Relaxed surfaces of Zr2TaB6 (P6/mmm)

Miller indices refer to the conventional cell with roughly a = 5.5 Å, c = 3.5 Å. A slab's termination, or an adsorbate's site, needn't be the most stable one. Unless it was free, the lattice is the bulk crystal's, which may come from another functional.

A (0001) slab with TaZr2 beyond the crystal's formula (18 B, 4 Ta and 8 Zr atoms), relaxed in r2SCAN:
30
Lattice="5.436 0 0 -2.718 4.7077 0 0 0 25.3881" pbc="T T F"
Zr 2.718 1.569 7.491
Zr 0 3.138 7.491
Ta 0 0 7.753
B 1.806 0 9.219
B 3.63 0 9.219
B -0.903 1.564 9.219
B 0.903 1.564 9.219
B -1.815 3.144 9.219
B 1.815 3.144 9.219
Ta 0 0 10.949
Zr 2.718 1.569 10.964
Zr 0 3.138 10.964
B 1.785 0 12.694
B 3.651 0 12.694
B -0.893 1.546 12.694
B 0.893 1.546 12.694
B -1.825 3.162 12.694
B 1.825 3.162 12.694
Ta 0 0 14.439
Zr 2.718 1.569 14.424
Zr 0 3.138 14.424
B 1.806 0 16.17
B 3.63 0 16.17
B -0.903 1.564 16.17
B 0.903 1.564 16.17
B -1.815 3.144 16.17
B 1.815 3.144 16.17
Ta 0 0 17.635
Zr 2.718 1.569 17.897
Zr 0 3.138 17.897

A (0001) slab with Zr2 beyond the crystal's formula (36 B, 6 Ta and 14 Zr atoms), relaxed in r2SCAN:
56
Lattice="5.436 0 0 0 9.4154 0 0 0 25.3881" pbc="T T F"
Zr 0 6.224 7.542
Zr 0 3.152 7.578
Zr 2.718 7.825 7.609
Ta 2.718 4.745 7.767
B 1.808 0.025 9.215
B 3.628 0.025 9.215
B 0.888 1.522 9.201
B 4.548 1.522 9.201
B 1.822 3.096 9.183
B 3.614 3.096 9.183
B 0.913 4.697 9.242
B 4.523 4.697 9.242
B 1.814 6.285 9.247
B 3.622 6.285 9.247
B 0.894 7.905 9.177
B 4.542 7.905 9.177
Zr 0 3.125 10.945
Ta 2.718 4.699 10.937
Ta 0 0.009 10.983
Zr 2.718 1.569 10.971
Zr 0 6.281 10.959
Zr 2.718 7.862 10.956
B 1.79 0 12.694
B 3.646 0 12.694
B 0.899 1.557 12.69
B 4.537 1.557 12.69
B 1.825 3.165 12.69
B 3.611 3.165 12.69
B 0.924 4.708 12.694
B 4.512 4.708 12.694
B 1.825 6.251 12.698
B 3.611 6.251 12.698
B 0.899 7.858 12.698
B 4.537 7.858 12.698
Zr 2.718 1.553 14.433
Zr 0 3.134 14.429
Zr 0 6.29 14.443
Zr 2.718 7.846 14.417
Ta 0 9.406 14.405
Ta 2.718 4.716 14.451
B 1.814 3.13 16.141
B 3.622 3.13 16.141
B 0.913 4.719 16.146
B 4.523 4.719 16.146
B 0.894 1.511 16.211
B 4.542 1.511 16.211
B 1.822 6.319 16.205
B 3.614 6.319 16.205
B 0.888 7.893 16.188
B 4.548 7.893 16.188
B 1.808 9.39 16.173
B 3.628 9.39 16.173
Ta 2.718 4.67 17.621
Zr 2.718 1.591 17.779
Zr 0 3.191 17.846
Zr 0 6.263 17.81

A (0001) slab (36 B, 6 Ta and 12 Zr atoms), relaxed in r2SCAN:
54
Lattice="5.436 0 0 0 9.4154 0 0 0 25.3881" pbc="T T F"
Zr 0 3.194 7.597
Zr 0 6.222 7.597
Ta 2.718 4.708 7.791
B 1.784 0 9.245
B 3.652 0 9.245
B 0.889 1.502 9.206
B 4.547 1.502 9.206
B 1.82 3.107 9.203
B 3.616 3.107 9.203
B 1.82 6.308 9.203
B 3.616 6.308 9.203
B 0.889 7.913 9.206
B 4.547 7.913 9.206
B 0.912 4.708 9.271
B 4.524 4.708 9.271
Ta 2.718 4.708 10.948
Ta 0 0 11.016
Zr 2.718 1.56 10.953
Zr 0 3.128 10.958
Zr 0 6.288 10.958
Zr 2.718 7.855 10.953
B 1.792 0 12.694
B 3.644 0 12.694
B 0.904 1.557 12.694
B 4.532 1.557 12.694
B 1.827 3.161 12.694
B 3.609 3.161 12.694
B 0.925 4.708 12.694
B 4.511 4.708 12.694
B 1.827 6.254 12.694
B 3.609 6.254 12.694
B 0.904 7.858 12.694
B 4.532 7.858 12.694
Ta 0 0 14.372
Zr 2.718 1.56 14.435
Zr 0 3.128 14.43
Ta 2.718 4.708 14.441
Zr 0 6.288 14.43
Zr 2.718 7.855 14.435
B 1.784 0 16.143
B 3.652 0 16.143
B 0.912 4.708 16.117
B 4.524 4.708 16.117
B 0.889 1.502 16.182
B 4.547 1.502 16.182
B 1.82 3.107 16.185
B 3.616 3.107 16.185
B 1.82 6.308 16.185
B 3.616 6.308 16.185
B 0.889 7.913 16.182
B 4.547 7.913 16.182
Ta 2.718 4.708 17.597
Zr 0 3.194 17.791
Zr 0 6.222 17.791

A (0001) slab with B6 beyond the crystal's formula (24 B, 3 Ta and 6 Zr atoms), relaxed in r2SCAN:
33
Lattice="5.436 0 0 -2.718 4.7077 0 0 0 25.3881" pbc="T T F"
B 1.719 0 7.562
B 3.717 0 7.562
B -0.859 1.489 7.562
B 0.859 1.489 7.562
B -1.859 3.219 7.562
B 1.859 3.219 7.562
Zr 2.718 1.569 9.128
Zr 0 3.138 9.128
Ta 0 0 9.395
B 1.802 0 10.958
B 3.634 0 10.958
B -0.901 1.561 10.958
B 0.901 1.561 10.958
B -1.817 3.147 10.958
B 1.817 3.147 10.958
Ta 0 0 12.694
Zr 2.718 1.569 12.694
Zr 0 3.138 12.694
B 1.802 0 14.431
B 3.634 0 14.431
B -0.901 1.561 14.431
B 0.901 1.561 14.431
B -1.817 3.147 14.431
B 1.817 3.147 14.431
Ta 0 0 15.993
Zr 2.718 1.569 16.26
Zr 0 3.138 16.26
B 1.719 0 17.826
B 3.717 0 17.826
B -0.859 1.489 17.826
B 0.859 1.489 17.826
B -1.859 3.219 17.826
B 1.859 3.219 17.826

A (0001) slab with B12Zr2 beyond the crystal's formula (48 B, 6 Ta and 14 Zr atoms), relaxed in r2SCAN:
68
Lattice="5.436 0 0 0 9.4154 0 0 0 28.8508" pbc="T T F"
Zr 0 6.275 7.762
B 1.851 3.16 9.245
B 3.585 3.16 9.245
B 0.945 4.696 9.244
B 4.491 4.696 9.244
B 1.823 6.259 9.248
B 3.613 6.259 9.248
B 1.789 0.013 9.261
B 3.647 0.013 9.261
B 0.891 1.516 9.272
B 4.545 1.516 9.272
B 0.901 7.879 9.253
B 4.535 7.879 9.253
Zr 2.718 1.572 10.934
Zr 0 3.124 10.912
Ta 2.718 4.718 11.011
Zr 0 6.274 10.993
Zr 2.718 7.856 10.956
Ta 0 9.408 11.012
B 1.794 0.003 12.691
B 3.642 0.003 12.691
B 0.898 1.555 12.682
B 4.538 1.555 12.682
B 1.821 3.154 12.685
B 3.615 3.154 12.685
B 0.925 4.702 12.696
B 4.511 4.702 12.696
B 1.825 6.261 12.704
B 3.611 6.261 12.704
B 0.899 7.864 12.701
B 4.537 7.864 12.701
Ta 0 0 14.425
Zr 2.718 1.568 14.418
Zr 0 3.138 14.418
Ta 2.718 4.708 14.425
Zr 0 6.277 14.433
Zr 2.718 7.847 14.433
B 0.899 1.551 16.15
B 4.537 1.551 16.15
B 1.825 3.154 16.147
B 3.611 3.154 16.147
B 0.925 4.714 16.155
B 4.511 4.714 16.155
B 1.821 6.262 16.166
B 3.615 6.262 16.166
B 0.898 7.86 16.169
B 4.538 7.86 16.169
B 1.794 9.412 16.16
B 3.642 9.412 16.16
Ta 0 0.008 17.839
Ta 2.718 4.698 17.84
Zr 2.718 1.559 17.894
Zr 0 3.141 17.858
Zr 0 6.291 17.939
Zr 2.718 7.844 17.916
B 0.901 1.537 19.598
B 4.535 1.537 19.598
B 1.823 3.157 19.603
B 3.613 3.157 19.603
B 0.945 4.719 19.607
B 4.491 4.719 19.607
B 1.851 6.256 19.606
B 3.585 6.256 19.606
B 0.891 7.899 19.579
B 4.545 7.899 19.579
B 1.789 9.403 19.59
B 3.647 9.403 19.59
Zr 0 3.14 21.089

A (0001) slab with Ta2 beyond the crystal's formula (36 B, 8 Ta and 12 Zr atoms), relaxed in r2SCAN:
56
Lattice="5.436 0 0 0 9.4154 0 0 0 25.3881" pbc="T T F"
Zr 0 6.282 7.543
Zr 2.718 7.841 7.543
Ta 2.718 4.763 7.773
Ta 0 9.36 7.773
B 1.804 0.049 9.171
B 3.632 0.049 9.171
B 0.886 1.579 9.196
B 4.55 1.579 9.196
B 1.832 3.128 9.196
B 3.604 3.128 9.196
B 0.914 4.658 9.171
B 4.522 4.658 9.171
B 1.818 6.272 9.248
B 3.618 6.272 9.248
B 0.9 7.851 9.248
B 4.536 7.851 9.248
Ta 0 0.013 10.923
Ta 2.718 4.694 10.923
Zr 2.718 1.574 10.958
Zr 0 3.133 10.958
Zr 0 6.266 10.965
Zr 2.718 7.857 10.965
B 1.783 0 12.694
B 3.653 0 12.694
B 0.891 1.549 12.684
B 4.545 1.549 12.684
B 1.827 3.159 12.684
B 3.609 3.159 12.684
B 0.935 4.708 12.694
B 4.501 4.708 12.694
B 1.827 6.257 12.704
B 3.609 6.257 12.704
B 0.891 7.867 12.704
B 4.545 7.867 12.704
Zr 2.718 1.558 14.423
Zr 0 3.15 14.423
Zr 0 6.282 14.431
Zr 2.718 7.841 14.431
Ta 2.718 4.721 14.465
Ta 0 9.402 14.465
B 0.9 1.564 16.14
B 4.536 1.564 16.14
B 1.818 3.143 16.14
B 3.618 3.143 16.14
B 0.914 4.757 16.217
B 4.522 4.757 16.217
B 1.832 6.287 16.192
B 3.604 6.287 16.192
B 0.886 7.836 16.192
B 4.55 7.836 16.192
B 1.804 9.366 16.217
B 3.632 9.366 16.217
Ta 0 0.055 17.615
Ta 2.718 4.653 17.615
Zr 2.718 1.574 17.845
Zr 0 3.134 17.845

A (0001) slab with B12Ta2 beyond the crystal's formula (48 B, 8 Ta and 12 Zr atoms), relaxed in r2SCAN:
68
Lattice="5.436 0 0 0 9.4154 0 0 0 28.8508" pbc="T T F"
Ta 0 0 7.928
B 0.914 1.547 9.24
B 4.522 1.547 9.24
B 1.854 3.199 9.239
B 3.582 3.199 9.239
B 1.854 6.216 9.239
B 3.582 6.216 9.239
B 0.914 7.868 9.24
B 4.522 7.868 9.24
B 1.8 0 9.269
B 3.636 0 9.269
B 0.973 4.708 9.271
B 4.463 4.708 9.271
Zr 0 3.151 10.914
Zr 0 6.264 10.914
Ta 0 0 10.984
Zr 2.718 1.583 10.964
Ta 2.718 4.708 11.046
Zr 2.718 7.833 10.964
B 1.797 0 12.698
B 3.639 0 12.698
B 0.897 1.553 12.694
B 4.539 1.553 12.694
B 1.818 3.151 12.691
B 3.618 3.151 12.691
B 0.923 4.708 12.69
B 4.513 4.708 12.69
B 1.818 6.265 12.691
B 3.618 6.265 12.691
B 0.897 7.863 12.694
B 4.539 7.863 12.694
Ta 0 0 14.425
Zr 2.718 1.572 14.425
Zr 0 3.139 14.425
Ta 2.718 4.708 14.425
Zr 0 6.276 14.425
Zr 2.718 7.843 14.425
B 1.797 0 16.153
B 3.639 0 16.153
B 0.897 1.553 16.157
B 4.539 1.553 16.157
B 1.818 3.151 16.16
B 3.618 3.151 16.16
B 0.923 4.708 16.161
B 4.513 4.708 16.161
B 1.818 6.265 16.16
B 3.618 6.265 16.16
B 0.897 7.863 16.157
B 4.539 7.863 16.157
Ta 2.718 4.708 17.805
Ta 0 0 17.867
Zr 2.718 1.583 17.887
Zr 0 3.151 17.937
Zr 0 6.264 17.937
Zr 2.718 7.833 17.887
B 1.8 0 19.581
B 3.636 0 19.581
B 0.914 1.547 19.611
B 4.522 1.547 19.611
B 1.854 3.199 19.612
B 3.582 3.199 19.612
B 0.973 4.708 19.579
B 4.463 4.708 19.579
B 1.854 6.216 19.612
B 3.582 6.216 19.612
B 0.914 7.868 19.611
B 4.522 7.868 19.611
Ta 0 0 20.923

A (0001) slab with B12Zr4 beyond the crystal's formula (48 B, 6 Ta and 16 Zr atoms), relaxed in r2SCAN:
70
Lattice="5.436 0 0 0 9.4154 0 0 0 28.8508" pbc="T T F"
Zr 0 6.188 7.657
Zr 2.718 7.935 7.657
B 1.784 0.027 9.245
B 3.652 0.027 9.245
B 0.934 4.68 9.245
B 4.502 4.68 9.245
B 1.829 6.254 9.221
B 3.607 6.254 9.221
B 0.889 7.869 9.221
B 4.547 7.869 9.221
B 0.886 1.556 9.252
B 4.55 1.556 9.252
B 1.832 3.152 9.252
B 3.604 3.152 9.252
Ta 0 0 10.997
Zr 2.718 1.581 10.952
Zr 0 3.127 10.952
Ta 2.718 4.708 10.997
Zr 0 6.264 10.965
Zr 2.718 7.859 10.965
B 1.794 0.002 12.695
B 3.642 0.002 12.695
B 0.897 1.553 12.689
B 4.539 1.553 12.689
B 1.821 3.154 12.689
B 3.615 3.154 12.689
B 0.924 4.706 12.695
B 4.512 4.706 12.695
B 1.824 6.261 12.695
B 3.612 6.261 12.695
B 0.894 7.862 12.695
B 4.542 7.862 12.695
Ta 0 0 14.425
Zr 2.718 1.57 14.422
Zr 0 3.138 14.422
Ta 2.718 4.708 14.425
Zr 0 6.278 14.429
Zr 2.718 7.845 14.429
B 0.894 1.553 16.156
B 4.542 1.553 16.156
B 1.824 3.154 16.156
B 3.612 3.154 16.156
B 0.924 4.709 16.156
B 4.512 4.709 16.156
B 1.821 6.261 16.161
B 3.615 6.261 16.161
B 0.897 7.862 16.161
B 4.539 7.862 16.161
B 1.794 9.414 16.156
B 3.642 9.414 16.156
Ta 0 0 17.854
Zr 2.718 1.556 17.886
Zr 0 3.151 17.886
Ta 2.718 4.708 17.854
Zr 0 6.288 17.899
Zr 2.718 7.835 17.899
B 0.889 1.547 19.63
B 4.547 1.547 19.63
B 1.829 3.161 19.63
B 3.607 3.161 19.63
B 0.934 4.735 19.606
B 4.502 4.735 19.606
B 1.832 6.264 19.598
B 3.604 6.264 19.598
B 0.886 7.859 19.598
B 4.55 7.859 19.598
B 1.784 9.388 19.606
B 3.652 9.388 19.606
Zr 2.718 1.481 21.193
Zr 0 3.227 21.193

A (0001) slab with B6Ta beyond the crystal's formula (48 B, 8 Ta and 14 Zr atoms), relaxed in r2SCAN:
70
Lattice="5.436 0 0 0 9.4154 0 0 0 28.8508" pbc="T T F"
Zr 2.718 1.61 7.64
Ta 0 0.028 7.831
B 0.89 1.596 9.234
B 4.546 1.596 9.234
B 1.824 3.195 9.219
B 3.612 3.195 9.219
B 1.839 6.214 9.248
B 3.597 6.214 9.248
B 0.891 7.842 9.225
B 4.545 7.842 9.225
B 1.809 9.391 9.22
B 3.627 9.391 9.22
B 0.951 4.72 9.262
B 4.485 4.72 9.262
Zr 0 6.27 10.935
Zr 2.718 1.575 10.968
Zr 0 3.155 10.963
Ta 2.718 4.706 11.031
Zr 2.718 7.829 10.951
Ta 0 9.411 10.96
B 0.894 1.55 12.696
B 4.542 1.55 12.696
B 1.821 3.151 12.697
B 3.615 3.151 12.697
B 0.924 4.709 12.695
B 4.512 4.709 12.695
B 1.819 6.263 12.691
B 3.617 6.263 12.691
B 0.894 7.865 12.686
B 4.542 7.865 12.686
B 1.794 9.414 12.691
B 3.642 9.414 12.691
Ta 0 0 14.425
Zr 2.718 1.568 14.429
Zr 0 3.137 14.429
Ta 2.718 4.708 14.425
Zr 0 6.279 14.421
Zr 2.718 7.847 14.422
B 1.794 0.002 16.16
B 3.642 0.002 16.16
B 0.894 1.55 16.165
B 4.542 1.55 16.165
B 1.819 3.153 16.16
B 3.617 3.153 16.16
B 0.924 4.706 16.156
B 4.512 4.706 16.156
B 1.821 6.264 16.154
B 3.615 6.264 16.154
B 0.894 7.866 16.155
B 4.542 7.866 16.155
Ta 2.718 4.709 17.82
Ta 0 0.005 17.891
Zr 2.718 1.586 17.9
Zr 0 3.146 17.915
Zr 0 6.261 17.888
Zr 2.718 7.841 17.883
B 1.809 0.024 19.631
B 3.627 0.024 19.631
B 0.891 1.574 19.625
B 4.545 1.574 19.625
B 1.839 3.202 19.603
B 3.597 3.202 19.603
B 0.951 4.695 19.589
B 4.485 4.695 19.589
B 1.824 6.22 19.631
B 3.612 6.22 19.631
B 0.89 7.819 19.617
B 4.546 7.819 19.617
Ta 0 9.387 21.02
Zr 2.718 7.806 21.211
